Relaxed surfaces of Dy4CrGa12 (Im-3m)

Miller indices refer to the conventional cell with roughly a = 8.6 Å. A slab's termination, or an adsorbate's site, needn't be the most stable one. Unless it was free, the lattice is the bulk crystal's, which may come from another functional.

A (111) slab with H added as an adsorbate (3 Cr, 12 Dy, 36 Ga and 1 H atoms, net moment 8.2 μB), relaxed in RPBE with the first 33 atoms held:
52
Lattice="12.368 0 0 6.184 10.711 0 0 0 21.8736" pbc="T T F"
Ga 12.368 4.843 6.318
Ga 10.378 8.289 6.318
Ga 14.358 8.289 6.318
Ga 3.096 0.175 6.492
Ga 9.272 0.175 6.492
Ga 1.7 2.594 6.492
Ga 10.668 2.594 6.492
Ga 4.787 7.942 6.492
Ga 7.581 7.942 6.492
Ga 4.509 2.604 6.719
Ga 7.859 2.604 6.719
Dy 9.34 5.393 6.722
Dy 15.396 5.393 6.722
Ga 6.184 5.504 6.719
Dy 12.368 10.637 6.722
Dy 0 0 6.841
Cr 12.368 7.141 7.593
Ga 1.818 1.05 8.945
Ga 10.55 1.05 8.945
Ga 6.184 8.612 8.945
Ga 4.638 0.893 9.167
Ga 7.73 0.893 9.167
Ga 3.092 3.57 9.167
Dy 6.184 3.57 9.167
Ga 9.276 3.57 9.167
Dy 12.368 3.57 9.167
Ga 4.638 6.248 9.167
Ga 7.73 6.248 9.167
Dy 9.276 8.926 9.167
Dy 15.46 8.926 9.167
Ga 10.55 6.091 9.389
Ga 14.186 6.091 9.389
Ga 12.368 9.24 9.389
Cr 18.521 10.693 10.688
Ga 6.204 1.355 11.548
Ga 4.276 4.695 11.548
Dy 12.357 7.134 11.459
Dy 9.312 1.744 11.629
Dy 3.11 1.795 11.627
Dy 6.166 7.192 11.629
Ga 10.799 4.504 11.757
Ga 13.962 4.559 11.839
Ga 8.159 4.711 11.797
Ga 9.3 7.1 11.757
Ga 15.377 7.068 11.833
Ga 10.929 9.812 11.839
Ga 13.81 9.783 11.833
Ga 12.396 2.242 11.972
Ga 8.14 9.614 11.972
Ga 16.578 9.571 12.014
Cr 6.15 3.551 12.827
H 7.542 4.354 13.525

A (111) slab with H added as an adsorbate (3 Cr, 12 Dy, 36 Ga and 1 H atoms, net moment 7.9 μB), relaxed in RPBE with the first 33 atoms held:
52
Lattice="12.368 0 0 6.184 10.711 0 0 0 21.8736" pbc="T T F"
Ga 12.368 4.843 6.318
Ga 10.378 8.289 6.318
Ga 14.358 8.289 6.318
Ga 3.096 0.175 6.492
Ga 9.272 0.175 6.492
Ga 1.7 2.594 6.492
Ga 10.668 2.594 6.492
Ga 4.787 7.942 6.492
Ga 7.581 7.942 6.492
Ga 4.509 2.604 6.719
Ga 7.859 2.604 6.719
Dy 9.34 5.393 6.722
Dy 15.396 5.393 6.722
Ga 6.184 5.504 6.719
Dy 12.368 10.637 6.722
Dy 0 0 6.841
Cr 12.368 7.141 7.593
Ga 1.818 1.05 8.945
Ga 10.55 1.05 8.945
Ga 6.184 8.612 8.945
Ga 4.638 0.893 9.167
Ga 7.73 0.893 9.167
Ga 3.092 3.57 9.167
Dy 6.184 3.57 9.167
Ga 9.276 3.57 9.167
Dy 12.368 3.57 9.167
Ga 4.638 6.248 9.167
Ga 7.73 6.248 9.167
Dy 9.276 8.926 9.167
Dy 15.46 8.926 9.167
Ga 10.55 6.091 9.389
Ga 14.186 6.091 9.389
Ga 12.368 9.24 9.389
Cr 18.54 10.704 10.708
Ga 6.293 1.327 11.456
Ga 4.296 4.787 11.456
Dy 12.341 7.125 11.471
Dy 9.318 1.75 11.63
Dy 6.175 7.194 11.63
Dy 3.223 1.861 11.741
Ga 7.978 4.606 11.69
Ga 10.698 4.534 11.774
Ga 13.964 4.587 11.789
Ga 9.275 6.997 11.774
Ga 10.954 9.8 11.789
Ga 15.358 7.095 11.88
Ga 13.823 9.753 11.88
Ga 12.408 2.278 11.984
Ga 8.177 9.607 11.984
Ga 16.581 9.573 12.022
Cr 5.925 3.421 12.829
H 4.488 2.591 13.42

A (111) slab with H added as an adsorbate (3 Cr, 12 Dy, 36 Ga and 1 H atoms, net moment 8.9 μB), relaxed in RPBE with the first 18 atoms held:
52
Lattice="12.368 0 0 6.184 10.711 0 0 0 21.8736" pbc="T T F"
Cr 6.184 3.57 6.62
Ga 12.368 2.145 7.451
Ga 10.84 4.526 7.542
Ga 13.896 4.526 7.542
Ga 9.339 7.125 7.542
Ga 15.397 7.125 7.542
Ga 8.042 9.638 7.451
Ga 16.694 9.638 7.451
Ga 10.867 9.772 7.542
Ga 13.869 9.772 7.542
Ga 6.184 1.292 7.749
Dy 3.083 1.78 7.748
Dy 9.285 1.78 7.748
Ga 4.211 4.71 7.749
Ga 8.157 4.71 7.749
Dy 6.184 7.151 7.748
Dy 12.368 7.141 7.912
Cr 0 0 8.945
Dy 6.181 3.569 9.823
Ga 10.602 6.122 10.061
Ga 14.087 6.163 10.143
Ga 12.381 9.117 10.143
Ga 4.682 0.878 10.228
Ga 7.683 0.872 10.22
Ga 3.101 3.616 10.227
Ga 9.258 3.613 10.213
Ga 4.597 6.218 10.22
Ga 7.758 6.211 10.213
Dy 12.364 3.545 10.268
Dy 9.252 8.935 10.267
Dy 15.519 8.96 10.283
Ga 1.907 1.101 10.399
Ga 10.464 1.117 10.426
Ga 6.199 8.503 10.427
Cr 12.251 7.072 12.041
Dy 0.016 0.009 12.432
Ga 4.674 2.699 12.669
Ga 7.748 2.695 12.651
Ga 6.208 5.363 12.652
Dy 9.396 5.425 12.688
Dy 15.412 5.389 12.721
Dy 12.373 10.653 12.721
Ga 9.253 0.211 12.863
Ga 3.129 0.268 12.862
Ga 1.797 2.577 12.86
Ga 10.628 2.592 12.888
Ga 4.81 7.908 12.863
Ga 7.559 7.91 12.889
Ga 12.462 4.686 13.116
Ga 14.325 8.271 13.055
Ga 10.291 8.45 13.114
H 11.245 6.499 13.357

A (111) slab with O added as an adsorbate (3 Cr, 12 Dy, 36 Ga and 1 O atoms, net moment 7.2 μB), relaxed in RPBE with the first 33 atoms held:
52
Lattice="12.368 0 0 6.184 10.711 0 0 0 21.8736" pbc="T T F"
Ga 12.368 4.843 6.318
Ga 10.378 8.289 6.318
Ga 14.358 8.289 6.318
Ga 3.096 0.175 6.492
Ga 9.272 0.175 6.492
Ga 1.7 2.594 6.492
Ga 10.668 2.594 6.492
Ga 4.787 7.942 6.492
Ga 7.581 7.942 6.492
Ga 4.509 2.604 6.719
Ga 7.859 2.604 6.719
Dy 9.34 5.393 6.722
Dy 15.396 5.393 6.722
Ga 6.184 5.504 6.719
Dy 12.368 10.637 6.722
Dy 0 0 6.841
Cr 12.368 7.141 7.593
Ga 1.818 1.05 8.945
Ga 10.55 1.05 8.945
Ga 6.184 8.612 8.945
Ga 4.638 0.893 9.167
Ga 7.73 0.893 9.167
Ga 3.092 3.57 9.167
Dy 6.184 3.57 9.167
Ga 9.276 3.57 9.167
Dy 12.368 3.57 9.167
Ga 4.638 6.248 9.167
Ga 7.73 6.248 9.167
Dy 9.276 8.926 9.167
Dy 15.46 8.926 9.167
Ga 10.55 6.091 9.389
Ga 14.186 6.091 9.389
Ga 12.368 9.24 9.389
Cr 18.525 10.695 10.725
Ga 6.32 1.368 11.384
Ga 4.344 4.789 11.384
Dy 12.338 7.123 11.475
Dy 9.317 1.753 11.641
Dy 6.177 7.192 11.641
Ga 7.944 4.586 11.725
Ga 10.672 4.528 11.75
Ga 13.985 4.6 11.753
Ga 9.257 6.978 11.75
Ga 10.976 9.811 11.753
Dy 3.256 1.88 11.949
Ga 15.367 7.05 11.879
Ga 13.789 9.783 11.879
Ga 12.392 2.298 11.977
Ga 8.186 9.583 11.977
Ga 16.554 9.558 12.041
Cr 5.849 3.377 12.867
O 4.444 2.566 13.581

A (111) slab (3 Cr, 12 Dy and 36 Ga atoms, net moment 8.6 μB), relaxed in RPBE with the first 33 atoms held:
51
Lattice="12.368 0 0 6.184 10.711 0 0 0 21.8736" pbc="T T F"
Ga 12.368 4.843 6.318
Ga 10.378 8.289 6.318
Ga 14.358 8.289 6.318
Ga 3.096 0.175 6.492
Ga 9.272 0.175 6.492
Ga 1.7 2.594 6.492
Ga 10.668 2.594 6.492
Ga 4.787 7.942 6.492
Ga 7.581 7.942 6.492
Ga 4.509 2.604 6.719
Ga 7.859 2.604 6.719
Dy 9.34 5.393 6.722
Dy 15.396 5.393 6.722
Ga 6.184 5.504 6.719
Dy 12.368 10.637 6.722
Dy 0 0 6.841
Cr 12.368 7.141 7.593
Ga 1.818 1.05 8.945
Ga 10.55 1.05 8.945
Ga 6.184 8.612 8.945
Ga 4.638 0.893 9.167
Ga 7.73 0.893 9.167
Ga 3.092 3.57 9.167
Dy 6.184 3.57 9.167
Ga 9.276 3.57 9.167
Dy 12.368 3.57 9.167
Ga 4.638 6.248 9.167
Ga 7.73 6.248 9.167
Dy 9.276 8.926 9.167
Dy 15.46 8.926 9.167
Ga 10.55 6.091 9.389
Ga 14.186 6.091 9.389
Ga 12.368 9.24 9.389
Cr 18.546 10.708 10.679
Dy 12.366 7.139 11.467
Ga 6.183 1.326 11.584
Dy 3.079 1.777 11.633
Dy 9.292 1.773 11.632
Ga 4.24 4.692 11.584
Ga 8.135 4.697 11.602
Dy 6.181 7.16 11.632
Ga 10.809 4.536 11.808
Ga 13.934 4.544 11.819
Ga 9.333 7.092 11.808
Ga 15.396 7.082 11.818
Ga 10.903 9.795 11.819
Ga 13.831 9.792 11.818
Ga 12.369 2.243 11.987
Ga 8.127 9.591 11.987
Ga 16.6 9.584 11.999
Cr 6.182 3.569 12.773
